Relaxed structures from a DFT study of the aqueous equilibrium [Si(OH)4] + C2H6O2 ⇌ [Si(C2H5O2)(OH)3] + H2O; ligand, in any protonation state: ethylene glycol

They can include metastable forms and fragments. Learned potentials proposed many of the starting structures.

A dissolved species (2 C, 8 H, 5 O and 1 Si atoms, singlet), relaxed in B3LYP-D4 in a continuum of water:
16
pbc="F F F"
Si -1.415 -0.579 -0.148
O -0.242 -0.573 0.987
C 1.172 -0.441 0.803
C 1.596 0.985 0.501
O 1.133 1.458 -0.771
H 1.653 -0.757 1.742
H 1.512 -1.118 0
H 1.178 1.671 1.253
H 2.696 1.043 0.549
O -1.518 0.864 -0.91
O -1.068 -1.812 -1.168
O -2.848 -0.909 0.561
H 1.606 0.991 -1.479
H -0.628 1.282 -1.011
H -1.551 -1.88 -2.005
H -3.276 -0.224 1.097

A dissolved species (2 C, 8 H, 5 O and 1 Si atoms, singlet), relaxed in B3LYP-D4 in a continuum of water:
16
pbc="F F F"
Si -0.87 -0.397 -1.256
O -0.424 -1.062 0.167
C 0.806 -0.871 0.877
C 0.819 0.399 1.701
O 0.876 1.543 0.835
H 1.655 -0.874 0.172
H 0.925 -1.725 1.559
H -0.082 0.447 2.335
H 1.709 0.379 2.353
O -0.946 1.232 -1.144
O 0.216 -0.9 -2.373
O -2.331 -0.982 -1.69
H -0.328 1.581 -0.455
H -3.118 -0.665 -1.221
H 0.243 -0.454 -3.232
H 0.851 2.35 1.371

A dissolved species (2 C, 8 H, 5 O and 1 Si atoms, singlet), relaxed in B3LYP-D4 in a continuum of water:
16
pbc="F F F"
Si -1.333 0.446 -0.635
O -0.104 -0.616 -0.814
C 1.277 -0.411 -0.495
C 1.599 -0.806 0.931
O 1.013 0.134 1.844
H 1.564 0.639 -0.673
H 1.869 -1.044 -1.171
H 2.696 -0.814 1.051
H 1.215 -1.82 1.134
O -1.177 1.272 0.761
O -1.392 1.607 -1.793
O -2.653 -0.519 -0.713
H 1.033 -0.232 2.741
H -3.525 -0.107 -0.813
H -0.452 0.927 1.341
H -1.629 1.345 -2.695

A dissolved species with 12 outer waters (2 C, 32 H, 17 O and 1 Si atoms, singlet), relaxed in B3LYP-D4 in a continuum of water:
52
pbc="F F F"
Si 0.478 0.122 -0.219
O 1.542 -1.102 -0.494
C 2.929 -1.124 -0.121
C 3.115 -1.674 1.282
O 2.462 -0.867 2.264
H 3.355 -0.111 -0.199
H 3.457 -1.772 -0.835
H 4.198 -1.712 1.495
H 2.72 -2.701 1.332
O 1.077 1.051 0.989
O 0.29 1.111 -1.5
O -0.928 -0.617 0.143
H 1.764 -1.424 2.706
H -1.798 -0.206 -0.16
H 1.612 0.513 1.633
H -0.394 0.859 -2.183
O -0.989 -3.124 1.172
H -1.891 -3.415 1.374
H -1.075 -2.201 0.827
O -3.113 0.503 -0.764
H -2.798 0.585 -1.689
H -3.06 1.412 -0.381
O 0.325 -3.441 -1.333
H 0.863 -2.651 -1.098
H -0.198 -3.587 -0.517
O 0.867 5.126 0.449
H 0.448 5.999 0.407
H 0.711 4.719 -0.444
O -1.441 -2.371 -3.144
H -0.793 -2.764 -2.502
H -1.238 -2.786 -3.995
O -2.364 4.114 -2.115
H -2.582 3.725 -1.233
H -2.709 3.479 -2.76
O 0.64 -2.498 3.35
H 0.038 -2.769 2.618
H 1.177 -3.298 3.551
O 0.387 3.865 -1.911
H -0.582 3.994 -2.05
H 0.463 2.905 -1.718
O -1.651 0.322 -3.143
H -1.718 0.662 -4.047
H -1.562 -0.667 -3.218
O -0.547 3.175 1.8
H -0.061 3.932 1.39
H 0.022 2.399 1.605
O -2.808 2.992 0.351
H -3.529 3.34 0.896
H -1.984 3.05 0.913
O 2.304 -4.66 3.896
H 2.707 -4.971 3.07
H 1.864 -5.444 4.261
